Relaxed structures from a DFT study of the Ni vacancy at the 1/2⟨110⟩ edge dislocation in Ni (Fm-3m)

They can include metastable forms and reference structures, such as a clean host or a free molecule. Learned potentials proposed many of the starting structures, and made any amorphous part.

The defect in the perfect supercell (Ni287, net moment 184.3 μB), relaxed in RPBE with the first 48 atoms held:
287
Lattice="20.1097 0 0 10.0548 18.4719 0 0 0 8.7077" pbc="T T T"
Ni 5.027 6.157 0
Ni 7.541 6.157 0
Ni 10.055 6.157 0
Ni 12.569 6.157 0
Ni 8.798 2.052 0.726
Ni 16.339 8.21 0.726
Ni 18.853 8.21 0.726
Ni 21.367 8.21 0.726
Ni 18.853 14.367 0.726
Ni 7.541 4.105 1.451
Ni 10.055 4.105 1.451
Ni 17.596 10.262 1.451
Ni 20.11 10.262 1.451
Ni 8.798 0 2.177
Ni 6.284 6.157 2.177
Ni 8.798 6.157 2.177
Ni 11.312 6.157 2.177
Ni 18.853 12.315 2.177
Ni 15.082 8.21 2.903
Ni 17.596 8.21 2.903
Ni 20.11 8.21 2.903
Ni 22.623 8.21 2.903
Ni 8.798 4.105 3.628
Ni 18.853 10.262 3.628
Ni 5.027 6.157 4.354
Ni 7.541 6.157 4.354
Ni 10.055 6.157 4.354
Ni 12.569 6.157 4.354
Ni 8.798 2.052 5.08
Ni 16.339 8.21 5.08
Ni 18.853 8.21 5.08
Ni 21.367 8.21 5.08
Ni 18.853 14.367 5.08
Ni 7.541 4.105 5.805
Ni 10.055 4.105 5.805
Ni 17.596 10.262 5.805
Ni 20.11 10.262 5.805
Ni 8.798 0 6.531
Ni 6.284 6.157 6.531
Ni 8.798 6.157 6.531
Ni 11.312 6.157 6.531
Ni 18.853 12.315 6.531
Ni 15.082 8.21 7.257
Ni 17.596 8.21 7.257
Ni 20.11 8.21 7.257
Ni 22.623 8.21 7.257
Ni 8.798 4.105 7.982
Ni 18.853 10.262 7.982
Ni 5.024 -0.001 0
Ni 7.54 -0.001 0
Ni 10.056 -0.001 0
Ni 12.573 -0.001 0
Ni 15.083 6.156 0.001
Ni 17.597 6.155 0.001
Ni 20.109 6.155 0.001
Ni 22.623 6.156 0.001
Ni 12.566 12.318 0
Ni 15.081 12.315 0
Ni 17.596 12.315 0
Ni 20.11 12.315 0
Ni 22.625 12.315 0
Ni 25.14 12.318 0
Ni 25.147 18.467 -0.001
Ni 1.253 2.046 0.725
Ni 16.344 2.046 0.726
Ni 18.853 2.042 0.726
Ni 3.768 2.05 0.725
Ni 6.283 2.052 0.725
Ni 11.313 2.052 0.726
Ni 13.828 2.05 0.726
Ni 6.284 8.21 0.725
Ni 8.798 8.211 0.724
Ni 11.312 8.21 0.725
Ni 13.825 8.21 0.726
Ni 23.88 8.21 0.726
Ni 8.797 14.392 0.708
Ni 11.299 14.377 0.719
Ni 13.82 14.368 0.726
Ni 16.337 14.367 0.726
Ni 21.369 14.367 0.726
Ni 23.885 14.368 0.726
Ni 26.406 14.376 0.72
Ni 7.541 10.265 1.449
Ni 10.055 10.265 1.449
Ni 10.037 16.42 1.428
Ni 27.667 16.419 1.427
Ni 2.51 4.1 1.451
Ni 5.026 4.104 1.451
Ni 12.57 4.104 1.451
Ni 15.085 4.1 1.451
Ni 17.598 4.101 1.453
Ni 20.108 4.101 1.453
Ni 12.568 10.263 1.451
Ni 15.082 10.262 1.452
Ni 22.624 10.262 1.452
Ni 25.138 10.263 1.451
Ni 12.556 16.419 1.451
Ni 15.078 16.419 1.452
Ni 17.595 16.419 1.451
Ni 20.111 16.419 1.451
Ni 22.628 16.419 1.452
Ni 25.149 16.419 1.451
Ni 6.282 -0.001 2.176
Ni 11.314 -0.001 2.177
Ni 3.77 6.156 2.177
Ni 13.826 6.156 2.177
Ni 16.34 6.156 2.178
Ni 18.853 6.155 2.179
Ni 21.366 6.156 2.178
Ni 8.798 12.322 2.172
Ni 11.31 12.318 2.175
Ni 13.824 12.315 2.177
Ni 16.338 12.315 2.177
Ni 21.367 12.315 2.178
Ni 23.882 12.315 2.177
Ni 26.395 12.318 2.175
Ni 11.304 18.468 2.175
Ni 13.819 18.47 2.176
Ni 23.887 18.47 2.176
Ni 26.402 18.468 2.175
Ni 28.908 18.461 2.171
Ni 2.511 2.05 2.903
Ni 15.085 2.05 2.903
Ni 17.598 2.048 2.905
Ni 20.108 2.048 2.904
Ni 5.026 2.051 2.902
Ni 7.541 2.052 2.902
Ni 10.056 2.052 2.902
Ni 12.57 2.051 2.902
Ni 5.028 8.21 2.902
Ni 7.541 8.211 2.902
Ni 10.055 8.211 2.902
Ni 12.568 8.21 2.902
Ni 10.051 14.372 2.897
Ni 12.564 14.368 2.901
Ni 15.079 14.368 2.903
Ni 17.595 14.367 2.903
Ni 20.11 14.367 2.903
Ni 22.626 14.368 2.904
Ni 25.141 14.368 2.902
Ni 27.654 14.372 2.897
Ni 3.769 4.104 3.628
Ni 6.284 4.104 3.628
Ni 11.312 4.104 3.628
Ni 13.826 4.104 3.628
Ni 16.34 4.103 3.63
Ni 18.853 4.099 3.633
Ni 21.366 4.103 3.63
Ni 6.285 10.264 3.627
Ni 8.798 10.268 3.624
Ni 11.311 10.264 3.627
Ni 13.825 10.263 3.628
Ni 16.339 10.263 3.628
Ni 21.367 10.263 3.628
Ni 23.881 10.263 3.629
Ni 11.304 16.419 3.628
Ni 13.822 16.419 3.628
Ni 16.337 16.42 3.628
Ni 18.853 16.419 3.628
Ni 21.369 16.419 3.628
Ni 23.884 16.419 3.629
Ni 26.402 16.419 3.629
Ni 28.908 16.419 3.628
Ni 2.51 -0.001 4.355
Ni 5.025 -0.001 4.353
Ni 7.54 0 4.354
Ni 10.056 0 4.354
Ni 12.572 -0.001 4.354
Ni 15.087 -0.001 4.356
Ni 15.083 6.157 4.354
Ni 17.596 6.156 4.355
Ni 20.11 6.156 4.355
Ni 22.623 6.157 4.354
Ni 7.543 12.319 4.353
Ni 10.053 12.319 4.353
Ni 12.566 12.317 4.354
Ni 15.08 12.316 4.355
Ni 17.595 12.315 4.354
Ni 20.11 12.315 4.354
Ni 22.625 12.316 4.355
Ni 25.139 12.317 4.354
Ni 10.052 18.467 4.36
Ni 27.655 18.467 4.361
Ni 1.256 2.049 5.082
Ni 16.341 2.049 5.082
Ni 18.853 2.046 5.085
Ni 3.769 2.052 5.08
Ni 6.283 2.052 5.079
Ni 11.313 2.052 5.079
Ni 13.827 2.052 5.08
Ni 6.285 8.211 5.079
Ni 8.798 8.212 5.078
Ni 11.311 8.211 5.079
Ni 13.824 8.211 5.08
Ni 23.881 8.211 5.08
Ni 8.798 14.378 5.087
Ni 11.304 14.371 5.082
Ni 13.819 14.369 5.081
Ni 16.337 14.368 5.08
Ni 21.369 14.368 5.08
Ni 23.886 14.369 5.081
Ni 26.401 14.371 5.083
Ni 2.513 4.104 5.806
Ni 5.027 4.105 5.805
Ni 12.569 4.105 5.805
Ni 15.083 4.104 5.806
Ni 17.596 4.102 5.808
Ni 20.11 4.102 5.808
Ni 7.542 10.265 5.804
Ni 10.053 10.266 5.804
Ni 12.565 10.267 5.806
Ni 15.081 10.263 5.806
Ni 22.625 10.263 5.806
Ni 25.14 10.267 5.806
Ni 10.039 16.42 5.829
Ni 12.557 16.42 5.806
Ni 15.078 16.42 5.805
Ni 17.595 16.42 5.806
Ni 20.111 16.42 5.806
Ni 22.628 16.42 5.805
Ni 25.149 16.42 5.806
Ni 27.668 16.42 5.83
Ni 3.766 -0.001 6.531
Ni 6.282 -0.001 6.531
Ni 11.314 0 6.531
Ni 13.831 -0.001 6.531
Ni 3.77 6.158 6.531
Ni 13.825 6.158 6.531
Ni 16.339 6.157 6.532
Ni 18.853 6.156 6.533
Ni 21.366 6.156 6.532
Ni 8.798 12.325 6.531
Ni 11.307 12.322 6.532
Ni 13.823 12.317 6.531
Ni 16.338 12.315 6.531
Ni 21.368 12.315 6.531
Ni 23.882 12.317 6.532
Ni 26.398 12.321 6.532
Ni 28.908 18.447 6.55
Ni 11.3 18.463 6.538
Ni 26.407 18.463 6.538
Ni 2.511 2.049 7.257
Ni 15.085 2.05 7.257
Ni 17.599 2.043 7.26
Ni 20.107 2.043 7.26
Ni 5.026 2.051 7.256
Ni 7.541 2.052 7.256
Ni 10.055 2.052 7.256
Ni 12.57 2.052 7.256
Ni 5.028 8.211 7.256
Ni 7.542 8.212 7.255
Ni 10.054 8.212 7.255
Ni 12.568 8.211 7.256
Ni 10.039 14.393 7.263
Ni 12.559 14.372 7.258
Ni 15.078 14.368 7.257
Ni 17.595 14.368 7.257
Ni 20.111 14.368 7.257
Ni 22.627 14.368 7.257
Ni 25.146 14.372 7.258
Ni 27.666 14.392 7.263
Ni 3.77 4.104 7.982
Ni 6.284 4.104 7.982
Ni 11.312 4.104 7.982
Ni 13.827 4.104 7.982
Ni 16.341 4.102 7.983
Ni 18.853 4.099 7.984
Ni 21.365 4.102 7.983
Ni 6.286 10.265 7.982
Ni 8.798 10.268 7.981
Ni 11.31 10.265 7.982
Ni 13.824 10.263 7.982
Ni 16.339 10.263 7.982
Ni 21.367 10.263 7.982
Ni 23.881 10.263 7.982
Ni 11.279 16.419 7.982
Ni 13.815 16.419 7.982
Ni 16.332 16.419 7.982
Ni 18.853 16.419 7.982
Ni 21.374 16.42 7.982
Ni 23.891 16.42 7.982
Ni 26.426 16.42 7.982
Ni 7.543 12.324 8.705
Ni 10.052 12.324 8.705
Ni 27.667 18.447 8.702
Ni 30.149 18.448 8.702
Ni 12.559 18.467 8.707
